Relaxed structures from a DFT study of interstitial O at the coincidence interface of Si-terminated CoSi2(111) with Ru(0001)

They can include metastable forms and reference structures, such as a clean host or a free molecule. Learned potentials proposed many of the starting structures, and made any amorphous part.

A periodic cell (Co35ORu52Si70), relaxed in r2SCAN with the first 34 atoms held:
158
Lattice="9.3964 3.255 0 -7.5171 6.51 0 5.6379 -1.085 23.7908" pbc="T T T"
Ru 3.912 2.855 18.976
Ru 2.38 4.944 18.976
Ru 4.955 5.226 18.976
Ru 8.289 0.727 19.127
Ru 1.214 2.445 19.085
Ru 6.659 3.095 19.085
Ru 12.126 3.571 19.127
Ru 7.745 5.472 19.127
Ru 3.374 7.486 19.085
Ru 5.478 0.576 19.239
Ru -0.377 4.727 19.239
Ru 6.146 7.722 19.239
Ru 9.387 3.257 19.702
Si 7.393 1.989 21.032
Si 11.482 2.164 21.032
Si -1.889 5.427 21.043
Si 9.285 5.617 21.032
Si 3.792 1.95 21.06
Si 1.656 5.5 21.06
Si 5.798 5.575 21.06
Co 3.749 4.342 21.362
Co 9.461 1.158 21.522
Co 7.531 4.242 21.522
Co 11.167 4.371 21.522
Co 5.596 1.034 21.928
Co -0.04 4.396 21.928
Co 5.69 7.596 21.928
Si 1.897 3.27 22.482
Si 5.603 3.274 22.482
Si 9.387 3.257 22.494
Si 3.747 6.482 22.482
Si 7.528 0.05 22.628
Si 13.093 3.25 22.628
Si 7.539 6.47 22.628
Si -1.89 5.424 0.117
Si 3.772 2.183 0.165
Si 1.87 5.4 0.168
Si 5.607 5.433 0.168
Si -0.012 2.167 0.36
Si -5.645 5.427 0.361
Si -0.007 8.674 0.36
Co -3.725 4.324 0.962
Co 3.748 4.336 0.957
Co -0.025 4.381 0.962
Co -1.921 7.559 0.966
Co 1.91 1.111 1.071
Co 7.465 4.353 1.068
Co 1.873 7.545 1.069
Si 5.595 3.227 1.776
Si 9.387 3.25 1.806
Si -1.877 3.27 1.784
Si 1.861 3.291 1.773
Si -3.755 6.477 1.791
Si -0.038 6.505 1.796
Si 3.783 6.488 1.774
Si 1.868 1.083 3.349
Si -3.77 4.332 3.284
Si -0.009 4.331 3.284
Si 3.749 4.333 3.279
Si 7.5 4.32 3.343
Si -1.89 7.588 3.292
Si 1.871 7.581 3.348
Co -1.896 3.235 4.067
Co 5.612 3.243 4.07
Co 9.384 3.243 4.086
Co 1.877 3.262 4.065
Co -3.769 6.508 4.08
Co -0.01 6.493 4.083
Co 3.753 6.492 4.066
Si -0.003 2.163 4.807
Si 7.502 2.154 4.82
Si -1.893 5.403 4.774
Si 3.748 8.663 4.814
Si 3.74 2.166 4.868
Si 1.879 5.416 4.862
Si 5.612 5.411 4.852
Si -1.936 3.161 6.33
Si 1.901 3.259 6.36
Si 5.613 3.3 6.351
Si 9.393 3.252 6.365
Si -3.749 6.498 6.351
Si 0.012 6.452 6.364
Si 3.738 6.491 6.356
Co -1.875 5.272 7.035
Co 7.47 2.139 7.122
Co -0.005 2.212 7.097
Co 3.793 8.663 7.106
Co 3.776 2.204 7.221
Co 1.894 5.395 7.204
Co 5.573 5.414 7.21
Si 5.618 1.068 7.621
Si 1.871 1.083 7.82
Si 7.513 4.337 7.829
Si 1.881 7.6 7.83
Si 0.028 4.356 7.967
Si 5.626 7.563 7.954
Si 3.738 4.349 8.06
O -2.026 6.759 9.095
Si -0.031 2.243 9.347
Si 7.527 2.217 9.372
Si -1.882 5.115 9.385
Si 3.82 8.714 9.351
Si 1.885 5.46 9.494
Si 5.583 5.452 9.504
Si 3.718 2.304 9.55
Co 1.806 1.114 10.045
Co 7.547 4.359 10.062
Co 1.899 7.69 10.057
Co -0.03 4.5 10.464
Co 5.726 7.604 10.472
Co 3.721 4.409 10.637
Co 5.502 1.167 10.723
Si 1.687 3.134 10.939
Si 5.839 3.301 10.918
Si 9.378 3.291 10.944
Si 3.692 6.78 10.949
Si 7.626 6.344 11.009
Si 0.121 6.769 11.039
Si 3.443 0.042 11.08
Ru -1.893 5.454 12.303
Ru 1.369 0.966 12.743
Ru 2.005 8.111 12.742
Ru 7.869 3.971 12.758
Ru 6.718 1.479 12.931
Ru -0.239 3.232 12.876
Ru 0.848 5.58 12.93
Ru 6.282 6.251 12.925
Ru 4.758 8.346 12.894
Ru 4.134 1.222 12.978
Ru 2.544 3.464 13.025
Ru 5.12 3.748 13.033
Ru 3.583 5.842 13.027
Ru 2.735 0.24 14.942
Ru 1.122 2.446 14.944
Ru 9.388 3.261 14.868
Ru 7.805 5.526 14.923
Ru 0.713 7.263 14.94
Ru 5.513 0.454 14.99
Ru 6.707 3.031 14.96
Ru -0.496 4.769 14.969
Ru 2.25 5.014 15.039
Ru 5.081 5.315 15.039
Ru 3.412 7.571 14.951
Ru 6.243 7.814 14.97
Ru 3.916 2.717 15.05
Ru 9.505 1.729 17.049
Ru 2.408 3.376 16.974
Ru 5.255 3.678 16.977
Ru 8 3.927 17.048
Ru 10.654 4.131 17.045
Ru 3.576 5.987 16.974
Ru 4.071 1.122 17.064
Ru 6.796 1.429 17.085
Ru -0.302 3.168 17.081
Ru -1.888 5.426 17.14
Ru 0.795 5.674 17.061
Ru 6.379 6.239 17.06
Ru 4.755 8.44 17.085

A slab (Co35ORu52Si70), relaxed in r2SCAN with the first 34 atoms held:
158
Lattice="9.3964 3.255 0 -7.5171 6.51 0 0 0 34.78" pbc="T T F"
Ru 3.912 2.855 12.574
Ru 2.38 4.944 12.574
Ru 4.955 5.226 12.574
Ru -1.651 2.217 12.725
Ru 1.214 2.445 12.683
Ru 6.659 3.095 12.683
Ru -4.788 6.826 12.725
Ru 0.772 7.237 12.725
Ru 3.374 7.486 12.683
Ru -3.25 4.467 12.837
Ru -0.377 4.727 12.837
Ru -2.039 7.086 12.837
Ru 9.387 3.257 13.3
Si -0.111 2.362 14.631
Si -5.432 5.419 14.631
Si -1.889 5.427 14.641
Si -0.124 8.499 14.631
Si 3.792 1.951 14.658
Si 1.656 5.5 14.658
Si 5.798 5.575 14.658
Co 3.749 4.342 14.96
Co 1.771 1.116 15.12
Co 7.531 4.242 15.12
Co 1.944 7.668 15.12
Co -3.706 4.341 15.526
Co -0.04 4.396 15.526
Co -1.921 7.544 15.526
Si 1.897 3.27 16.08
Si 5.603 3.274 16.08
Si 9.387 3.257 16.092
Si 3.747 6.482 16.08
Si -1.857 3.215 16.226
Si -3.821 6.505 16.226
Si 0.011 6.56 16.226
O 1.148 2.499 5.414
Ru 1.313 0.807 6.445
Ru 2.537 3.484 6.439
Ru -2.997 2.931 6.509
Ru -0.39 3.214 6.462
Ru 5.176 3.692 6.498
Ru 7.892 3.881 6.515
Ru -4.636 5.223 6.513
Ru -1.889 5.39 6.515
Ru 0.831 5.748 6.528
Ru 3.57 5.903 6.497
Ru -3.388 7.639 6.529
Ru -0.716 7.933 6.521
Ru 2.037 8.201 6.494
Ru -1.584 2.262 8.525
Ru 1.128 2.483 8.55
Ru 3.91 2.746 8.503
Ru 6.659 2.989 8.527
Ru 2.279 4.997 8.501
Ru 5.06 5.29 8.514
Ru -4.784 6.76 8.524
Ru 0.714 7.287 8.548
Ru 3.462 7.544 8.52
Ru 1.881 9.76 8.526
Ru -3.185 4.529 8.563
Ru -0.474 4.74 8.55
Ru -1.993 6.987 8.568
Ru 2.432 3.395 10.539
Ru 5.224 3.676 10.542
Ru 3.585 5.959 10.54
Ru -3.04 2.959 10.631
Ru 0.822 5.661 10.642
Ru -3.445 7.657 10.643
Ru 1.264 0.901 10.655
Ru -0.292 3.171 10.68
Ru 7.979 3.911 10.672
Ru -4.64 5.179 10.679
Ru -1.885 5.425 10.722
Ru -0.727 7.937 10.689
Ru 2.008 8.224 10.661
Si 3.749 4.343 17.514
Si 1.849 1.097 17.562
Si 7.51 4.319 17.562
Si 1.889 7.611 17.562
Si -3.766 4.339 17.752
Si -0.006 4.346 17.752
Si -1.893 7.599 17.752
Co 1.918 3.243 18.367
Co 5.617 3.305 18.368
Co 9.387 3.257 18.36
Co 3.714 6.478 18.367
Co -1.882 3.211 18.473
Co -3.81 6.53 18.473
Co 0.028 6.54 18.473
Si 0.029 2.157 19.181
Si 3.768 2.193 19.204
Si -5.677 5.402 19.182
Si -1.888 5.427 19.213
Si 1.88 5.399 19.203
Si 5.602 5.433 19.205
Si -0.016 8.72 19.182
Si 1.88 3.252 20.703
Si 5.63 3.268 20.704
Si 9.389 3.257 20.693
Si 3.742 6.507 20.704
Si -1.887 3.255 20.761
Si -3.769 6.513 20.76
Si -0.007 6.514 20.76
Co 0.004 2.164 21.475
Co 3.758 2.178 21.496
Co -5.658 5.418 21.476
Co -1.888 5.426 21.503
Co 1.873 5.416 21.495
Co 5.62 5.43 21.497
Co -0.008 8.695 21.477
Si 1.875 1.08 22.241
Si 3.749 4.34 22.25
Si 7.51 4.347 22.242
Si 1.864 7.593 22.242
Si -3.775 4.342 22.25
Si -0.007 4.332 22.25
Si -1.883 7.601 22.25
Si -0.003 2.166 23.785
Si 3.755 2.169 23.798
Si -5.65 5.421 23.786
Si -1.887 5.424 23.802
Si 1.871 5.42 23.798
Si 5.628 5.426 23.799
Si -0.007 8.684 23.786
Co 1.876 1.08 24.544
Co 7.511 4.344 24.545
Co 1.867 7.591 24.545
Co -3.769 4.341 24.552
Co -0.008 4.334 24.552
Co 3.751 4.337 24.551
Co -1.881 7.594 24.552
Si 1.873 3.247 25.334
Si -1.888 3.254 25.341
Si 5.635 3.253 25.334
Si -3.761 6.507 25.34
Si -0.007 6.503 25.341
Si 3.749 6.508 25.334
Si 1.873 9.761 25.327
Si 1.873 1.082 26.849
Si 7.51 4.34 26.849
Si 1.87 7.592 26.849
Si -3.765 4.339 26.853
Si -0.009 4.338 26.853
Si 3.751 4.337 26.854
Si -1.886 7.592 26.853
Co 1.873 3.249 27.62
Co -1.887 3.251 27.629
Co 5.632 3.252 27.619
Co -3.765 6.507 27.628
Co -0.007 6.505 27.629
Co 3.75 6.506 27.619
Co 1.873 9.761 27.613
Si -0.006 2.165 28.275
Si 3.753 2.166 28.276
Si -5.646 5.421 28.274
Si -1.887 5.421 28.282
Si 1.872 5.42 28.277
Si 5.63 5.422 28.276
Si -0.006 8.677 28.275

A slab (Co35ORu52Si70), relaxed in r2SCAN with the first 34 atoms held:
158
Lattice="9.3964 3.255 0 -7.5171 6.51 0 0 0 34.78" pbc="T T F"
Ru 3.912 2.855 12.574
Ru 2.38 4.944 12.574
Ru 4.955 5.226 12.574
Ru -1.651 2.217 12.725
Ru 1.214 2.445 12.683
Ru 6.659 3.095 12.683
Ru -4.788 6.826 12.725
Ru 0.772 7.237 12.725
Ru 3.374 7.486 12.683
Ru -3.25 4.467 12.837
Ru -0.377 4.727 12.837
Ru -2.039 7.086 12.837
Ru 9.387 3.257 13.3
Si -0.111 2.362 14.631
Si -5.432 5.419 14.631
Si -1.889 5.427 14.641
Si -0.124 8.499 14.631
Si 3.792 1.951 14.658
Si 1.656 5.5 14.658
Si 5.798 5.575 14.658
Co 3.749 4.342 14.96
Co 1.771 1.116 15.12
Co 7.531 4.242 15.12
Co 1.944 7.668 15.12
Co -3.706 4.341 15.526
Co -0.04 4.396 15.526
Co -1.921 7.544 15.526
Si 1.897 3.27 16.08
Si 5.603 3.274 16.08
Si 9.387 3.257 16.092
Si 3.747 6.482 16.08
Si -1.857 3.215 16.226
Si -3.821 6.505 16.226
Si 0.011 6.56 16.226
Ru 1.298 0.908 6.505
Ru -3.039 2.942 6.517
Ru -0.306 3.17 6.52
Ru 2.448 3.412 6.504
Ru 5.206 3.676 6.503
Ru 7.95 3.931 6.504
Ru -4.63 5.183 6.52
Ru -1.886 5.425 6.523
Ru 0.841 5.671 6.517
Ru 3.6 5.933 6.504
Ru -3.463 7.665 6.517
Ru -0.722 7.922 6.518
Ru 2.006 8.181 6.504
Ru -1.592 2.255 8.539
Ru 1.123 2.482 8.517
Ru 3.912 2.736 8.513
Ru 6.674 2.993 8.517
Ru 9.387 3.256 8.533
Ru 2.28 5.003 8.514
Ru 5.059 5.282 8.514
Ru -4.779 6.754 8.539
Ru 0.709 7.266 8.539
Ru 3.455 7.546 8.518
Ru -3.184 4.534 8.562
Ru -0.466 4.75 8.562
Ru -2.012 6.995 8.561
Ru 2.43 3.394 10.542
Ru 5.231 3.674 10.542
Ru 3.588 5.96 10.542
Ru -3.04 2.961 10.634
Ru 0.824 5.664 10.635
Ru -3.448 7.659 10.634
Ru 1.266 0.893 10.66
Ru -0.296 3.168 10.681
Ru 7.978 3.916 10.661
Ru -4.642 5.178 10.681
Ru -1.888 5.428 10.723
Ru -0.728 7.937 10.682
Ru 2.003 8.217 10.661
Si 3.747 4.343 17.512
Si 1.848 1.098 17.561
Si 7.51 4.321 17.563
Si 1.888 7.612 17.562
Si -3.77 4.339 17.752
Si -0.008 4.348 17.753
Si -1.894 7.601 17.752
Co 1.915 3.244 18.364
Co 5.616 3.308 18.367
Co 9.387 3.257 18.359
Co 3.712 6.478 18.369
Co -1.885 3.214 18.473
Co -3.812 6.53 18.473
Co 0.026 6.542 18.475
Si 0.026 2.158 19.183
Si 3.767 2.194 19.199
Si -5.678 5.401 19.183
Si -1.89 5.428 19.215
Si 1.877 5.399 19.205
Si 5.6 5.434 19.205
Si -0.017 8.723 19.184
Si 1.877 3.254 20.699
Si 5.628 3.27 20.703
Si 9.388 3.259 20.691
Si 3.737 6.505 20.706
Si -1.889 3.257 20.762
Si -3.771 6.51 20.76
Si -0.011 6.519 20.763
Co 0.002 2.167 21.475
Co 3.756 2.177 21.488
Co -5.659 5.416 21.479
Co -1.89 5.428 21.508
Co 1.864 5.416 21.499
Co 5.617 5.43 21.498
Co -0.01 8.702 21.48
Si 1.873 1.08 22.232
Si 3.744 4.339 22.242
Si -1.884 7.604 22.248
Si 1.86 7.595 22.241
Si -3.776 4.341 22.26
Si -0.012 4.331 22.264
Si 7.509 4.352 22.253
Si -0.004 2.169 23.78
Si 3.756 2.171 23.788
Si -5.647 5.41 23.789
Si -1.893 5.428 23.805
Si 1.852 5.414 23.801
Si 5.624 5.432 23.799
Si -0.01 8.702 23.789
Co 1.876 1.075 24.529
Co 3.744 4.339 24.537
Co -1.881 7.602 24.549
Co 1.858 7.588 24.541
Co -3.763 4.336 24.567
Co -0.033 4.323 24.576
Co 7.511 4.371 24.564
Si 1.867 3.24 25.311
Si 5.634 3.265 25.323
Si 9.392 3.254 25.307
Si -3.756 6.506 25.332
Si -0.01 6.501 25.341
Si 3.745 6.506 25.33
Si -1.904 3.263 25.423
Si 1.9 1.066 26.817
Si 3.739 4.335 26.833
Si -1.885 7.608 26.844
Si 1.863 7.591 26.843
Si -3.747 4.33 26.875
Si -0.012 4.318 26.86
Si 7.52 4.352 26.851
Co -0.005 0.014 27.587
Co 1.862 3.23 27.592
Co 5.647 3.266 27.607
Co -3.767 6.509 27.621
Co -0.003 6.485 27.63
Co 3.743 6.518 27.616
Co -1.918 3.266 27.816
Si 3.761 2.18 28.269
Si -5.666 5.432 28.259
Si 1.887 5.409 28.262
Si 5.533 5.388 28.27
Si -1.896 5.517 28.283
Si -0.002 8.664 28.258
Si 0.102 2.101 28.429
O -0.994 2.732 29.421

A slab (Co35ORu52Si70), relaxed in r2SCAN with the first 34 atoms held:
158
Lattice="9.3964 3.255 0 -7.5171 6.51 0 0 0 34.78" pbc="T T F"
Ru 3.912 2.855 12.574
Ru 2.38 4.944 12.574
Ru 4.955 5.226 12.574
Ru -1.651 2.217 12.725
Ru 1.214 2.445 12.683
Ru 6.659 3.095 12.683
Ru -4.788 6.826 12.725
Ru 0.772 7.237 12.725
Ru 3.374 7.486 12.683
Ru -3.25 4.467 12.837
Ru -0.377 4.727 12.837
Ru -2.039 7.086 12.837
Ru 9.387 3.257 13.3
Si -0.111 2.362 14.631
Si -5.432 5.419 14.631
Si -1.889 5.427 14.641
Si -0.124 8.499 14.631
Si 3.792 1.951 14.658
Si 1.656 5.5 14.658
Si 5.798 5.575 14.658
Co 3.749 4.342 14.96
Co 1.771 1.116 15.12
Co 7.531 4.242 15.12
Co 1.944 7.668 15.12
Co -3.706 4.341 15.526
Co -0.04 4.396 15.526
Co -1.921 7.544 15.526
Si 1.897 3.27 16.08
Si 5.603 3.274 16.08
Si 9.387 3.257 16.092
Si 3.747 6.482 16.08
Si -1.857 3.215 16.226
Si -3.821 6.505 16.226
Si 0.011 6.56 16.226
O 3.749 4.34 5.472
Ru 2.312 3.323 6.4
Ru 5.35 3.606 6.4
Ru 3.584 6.093 6.4
Ru 1.335 0.935 6.513
Ru -3 2.981 6.519
Ru -0.282 3.158 6.532
Ru 7.902 3.958 6.512
Ru -4.66 5.173 6.532
Ru -1.888 5.424 6.524
Ru 0.781 5.686 6.519
Ru -3.449 7.61 6.519
Ru -0.723 7.956 6.532
Ru 2.008 8.134 6.513
Ru 1.119 2.472 8.53
Ru 3.909 2.749 8.492
Ru 6.685 2.997 8.531
Ru 9.386 3.257 8.536
Ru 2.289 4.997 8.493
Ru 5.047 5.277 8.493
Ru 3.446 7.554 8.531
Ru -1.589 2.258 8.552
Ru -3.186 4.541 8.569
Ru -0.474 4.747 8.569
Ru -4.782 6.75 8.552
Ru -2.007 6.992 8.569
Ru 0.704 7.27 8.552
Ru 2.435 3.396 10.531
Ru 5.226 3.678 10.53
Ru 3.585 5.954 10.531
Ru -3.052 2.958 10.629
Ru 0.832 5.656 10.629
Ru -3.447 7.671 10.628
Ru 1.264 0.888 10.675
Ru -0.297 3.175 10.689
Ru 7.982 3.918 10.675
Ru -4.636 5.175 10.69
Ru -1.89 5.428 10.729
Ru -0.735 7.933 10.691
Ru 1.999 8.222 10.675
Si 3.748 4.342 17.514
Si 1.847 1.097 17.562
Si 7.508 4.319 17.562
Si 1.888 7.611 17.562
Si -3.768 4.338 17.752
Si -0.008 4.346 17.752
Si -1.895 7.598 17.752
Co 1.915 3.242 18.367
Co 5.615 3.304 18.368
Co 9.385 3.256 18.36
Co 3.712 6.478 18.368
Co -1.885 3.21 18.473
Co -3.812 6.529 18.473
Co 0.026 6.539 18.474
Si 0.026 2.157 19.181
Si 3.766 2.191 19.204
Si -5.679 5.401 19.182
Si -1.89 5.426 19.214
Si 1.878 5.398 19.204
Si 5.6 5.431 19.205
Si -0.018 8.719 19.182
Si 1.876 3.25 20.704
Si 5.626 3.265 20.704
Si 9.385 3.255 20.693
Si 3.738 6.505 20.704
Si -1.891 3.253 20.761
Si -3.773 6.511 20.76
Si -0.011 6.512 20.761
Co 0 2.162 21.476
Co 3.754 2.176 21.497
Co -5.662 5.416 21.477
Co -1.892 5.424 21.504
Co 1.869 5.414 21.496
Co 5.615 5.428 21.497
Co -0.012 8.693 21.477
Si 1.871 1.078 22.242
Si 7.506 4.344 22.243
Si 1.86 7.591 22.242
Si -3.78 4.34 22.25
Si -0.011 4.33 22.25
Si 3.745 4.338 22.25
Si -1.887 7.599 22.251
Si -0.008 2.163 23.786
Si 3.75 2.166 23.799
Si -5.655 5.418 23.787
Si -1.892 5.421 23.802
Si 1.865 5.417 23.799
Si 5.622 5.423 23.8
Si -0.013 8.681 23.787
Co 1.87 1.076 24.544
Co 7.505 4.34 24.545
Co 1.862 7.588 24.545
Co -3.775 4.338 24.552
Co -0.014 4.33 24.552
Co 3.746 4.334 24.552
Co -1.887 7.591 24.552
Si 1.867 3.244 25.335
Si 5.629 3.249 25.334
Si -1.893 3.25 25.342
Si -3.767 6.504 25.341
Si -0.012 6.5 25.342
Si 3.744 6.504 25.334
Si 1.867 9.758 25.327
Si 1.867 1.078 26.849
Si 7.504 4.336 26.85
Si 1.864 7.588 26.85
Si -3.772 4.335 26.853
Si -0.015 4.334 26.853
Si 3.745 4.334 26.855
Si -1.892 7.588 26.853
Co -1.893 3.247 27.629
Co 1.867 3.246 27.62
Co 5.626 3.249 27.62
Co -3.771 6.503 27.628
Co -0.013 6.502 27.63
Co 3.744 6.502 27.62
Co 1.867 9.758 27.613
Si -0.012 2.161 28.275
Si 3.747 2.162 28.277
Si -5.652 5.417 28.275
Si -1.893 5.417 28.283
Si 1.866 5.416 28.277
Si 5.624 5.418 28.277
Si -0.012 8.673 28.275

A slab (Co35ORu52Si70), relaxed in r2SCAN with the first 34 atoms held:
158
Lattice="9.3964 3.255 0 -7.5171 6.51 0 0 0 34.78" pbc="T T F"
Ru 3.912 2.855 12.574
Ru 2.38 4.944 12.574
Ru 4.955 5.226 12.574
Ru -1.651 2.217 12.725
Ru 1.214 2.445 12.683
Ru 6.659 3.095 12.683
Ru -4.788 6.826 12.725
Ru 0.772 7.237 12.725
Ru 3.374 7.486 12.683
Ru -3.25 4.467 12.837
Ru -0.377 4.727 12.837
Ru -2.039 7.086 12.837
Ru 9.387 3.257 13.3
Si -0.111 2.362 14.631
Si -5.432 5.419 14.631
Si -1.889 5.427 14.641
Si -0.124 8.499 14.631
Si 3.792 1.951 14.658
Si 1.656 5.5 14.658
Si 5.798 5.575 14.658
Co 3.749 4.342 14.96
Co 1.771 1.116 15.12
Co 7.531 4.242 15.12
Co 1.944 7.668 15.12
Co -3.706 4.341 15.526
Co -0.04 4.396 15.526
Co -1.921 7.544 15.526
Si 1.897 3.27 16.08
Si 5.603 3.274 16.08
Si 9.387 3.257 16.092
Si 3.747 6.482 16.08
Si -1.857 3.215 16.226
Si -3.821 6.505 16.226
Si 0.011 6.56 16.226
Ru 1.298 0.908 6.504
Ru -3.039 2.942 6.517
Ru -0.306 3.17 6.519
Ru 2.449 3.412 6.503
Ru 5.206 3.676 6.503
Ru 7.95 3.931 6.504
Ru -4.63 5.183 6.52
Ru -1.886 5.425 6.522
Ru 0.841 5.671 6.517
Ru 3.6 5.933 6.503
Ru -3.462 7.665 6.516
Ru -0.722 7.923 6.518
Ru 2.006 8.181 6.504
Ru -1.592 2.255 8.539
Ru 1.123 2.482 8.516
Ru 3.912 2.736 8.513
Ru 6.674 2.993 8.516
Ru 9.388 3.256 8.533
Ru 2.28 5.003 8.514
Ru 5.059 5.282 8.514
Ru -4.779 6.754 8.538
Ru 0.709 7.266 8.538
Ru 3.455 7.546 8.517
Ru -3.184 4.534 8.562
Ru -0.466 4.75 8.562
Ru -2.012 6.995 8.561
Ru 2.43 3.394 10.542
Ru 5.231 3.674 10.542
Ru 3.588 5.96 10.542
Ru -3.04 2.961 10.634
Ru 0.824 5.664 10.634
Ru -3.448 7.659 10.634
Ru 1.266 0.893 10.66
Ru -0.296 3.168 10.681
Ru 7.978 3.916 10.661
Ru -4.642 5.178 10.681
Ru -1.888 5.428 10.723
Ru -0.728 7.937 10.682
Ru 2.003 8.217 10.66
Si 3.75 4.344 17.513
Si 1.85 1.098 17.566
Si 7.51 4.321 17.562
Si 1.888 7.61 17.564
Si -3.766 4.338 17.753
Si -0.007 4.347 17.753
Si -1.89 7.599 17.754
Co 1.918 3.246 18.364
Co 5.618 3.308 18.364
Co 9.386 3.258 18.353
Co 3.713 6.478 18.366
Co -1.885 3.211 18.473
Co -3.807 6.53 18.473
Co 0.028 6.537 18.475
Si 0.029 2.158 19.172
Si 3.769 2.196 19.195
Si -5.678 5.401 19.172
Si -1.888 5.426 19.217
Si 1.88 5.399 19.207
Si 5.599 5.434 19.206
Si -0.015 8.722 19.174
Si 1.881 3.253 20.703
Si 5.636 3.274 20.701
Si 9.388 3.259 20.686
Si 3.741 6.507 20.704
Si -1.888 3.261 20.762
Si -3.767 6.514 20.762
Si -0.006 6.51 20.763
Co -0.001 2.164 21.463
Co 3.767 2.186 21.483
Co -5.662 5.42 21.462
Co -1.889 5.428 21.512
Co 1.873 5.413 21.505
Co 5.62 5.434 21.501
Co -0.006 8.693 21.468
Si 1.886 1.091 22.238
Si -3.781 4.345 22.265
Si -0.01 4.332 22.264
Si 3.752 4.339 22.263
Si 7.504 4.349 22.252
Si -1.889 7.6 22.253
Si 1.865 7.587 22.255
Si -0.013 2.182 23.752
Si 3.767 2.184 23.795
Si -5.652 5.408 23.751
Si -1.893 5.425 23.815
Si 1.868 5.416 23.817
Si 5.634 5.439 23.808
Si -0.044 8.667 23.752
Co 1.935 1.117 24.48
Co -0.015 4.33 24.572
Co -3.781 4.354 24.575
Co 3.765 4.355 24.565
Co 7.523 4.353 24.564
Co -1.871 7.599 24.561
Co 1.867 7.595 24.573
Si 1.706 9.669 25.263
Si -1.896 3.263 25.368
Si 1.898 3.295 25.376
Si 5.635 3.261 25.355
Si -3.712 6.514 25.387
Si -0.009 6.495 25.371
Si 3.749 6.516 25.369
O 1.075 0.597 26.153
Si -0.017 4.323 26.875
Si 3.738 4.337 26.877
Si 7.479 4.336 26.88
Si -3.781 4.353 26.878
Si -1.895 7.589 26.872
Si 1.834 7.562 26.896
Si 1.889 1.096 27.564
Co 5.635 3.26 27.648
Co -1.915 3.246 27.663
Co 1.865 3.274 27.698
Co -3.751 6.499 27.713
Co -0.033 6.494 27.67
Co 3.735 6.497 27.665
Co 1.782 9.711 27.744
Si -1.878 5.399 28.335
Si 1.847 5.439 28.33
Si 5.609 5.423 28.305
Si 3.839 2.222 28.373
Si -0.085 2.252 28.416
Si -5.617 5.322 28.427
Si -0.044 8.648 28.355
